CsIBr6 (P-1)

CsIBr6 was modelled from KIBr6 (P1; itself a constructed crystal) by replacing K by Cs.

We optimised the atoms and lattice with plane-wave r2SCAN in VASP, keeping the symmetry. We then ran the hybrid HSE06 (VASP) and MGGAC (VASP) on the result. For comparison we relaxed it with PBEsol (VASP).

Computing times, on virtual CPUs of a shared Intel Xeon server
Method | k-points | One run
r2SCAN (VASP) | 5×4×3 | not given
r2SCAN (GPAW) | 5×4×3 | 4.2 min on 8 CPUs
PBEsol (VASP) | 5×4×3 | not given
LAK (VASP) | 5×4×3 | not given
MGGAC (VASP) | 5×4×3 | not given
RS-DDH (VASP) | 3×2×2 | not given
HSE06 (VASP) | 4×3×2 | not given
One run is the wall time to compute the 8-atom cell from scratch, at fixed geometry with those k-points, plus any analysis of its bands, orbitals and charges, which differs between methods. One run of RS-DDH (VASP) leaves out the run for its permittivity. Semilocal runs correct the energies, forces and stresses of HSE06 (VASP) for a coarse k-mesh, and a single run's time leaves them out.

Spin-orbit coupling is left out of the properties listed below, though the crystal holds I. The formation energy's elemental references include the Br2 molecule and the I2 molecule. MGGAC is a meta-GGA whose exchange comes from a model hole and depends on the kinetic energy density alone. The HSE06 k-mesh is coarse, which can put its gap about 0.05 eV off.

The crystal is triclinic, P-1 (No. 2), with a = 5.550 Å, b = 7.200 Å, c = 8.752 Å, α = 104.5°, β = 90.9°, γ = 107.4°. Its sites are Cs 1e (1/2, 1/2, 0); Br 2i (0.869, 0.072, 0.089), 2i (0.560, 0.257, 0.330), 2i (0.094, 0.711, 0.282); I 1g (0, 1/2, 1/2). I has 4 Br at 2.69 to 2.70 Å.

Property | Method and value
Band gap (eV) | r2SCAN gives 1.95, HSE06 gives 2.66, PBEsol gives 1.66, MGGAC gives 2.43
Formation energy (eV/atom) | r2SCAN gives −0.759, PBEsol gives −0.739
Volume per atom (Å³) | r2SCAN gives 40.20, PBEsol gives 39.01
Harmonic-mean hole mass (m_e) | r2SCAN gives 1.26

In r2SCAN the gap is indirect; the valence edge is mainly Br p and I p; the conduction edge is mainly Br p and I p. The machine-learned potential PET-OMat-S has no result, as it relaxes the parent to another structure.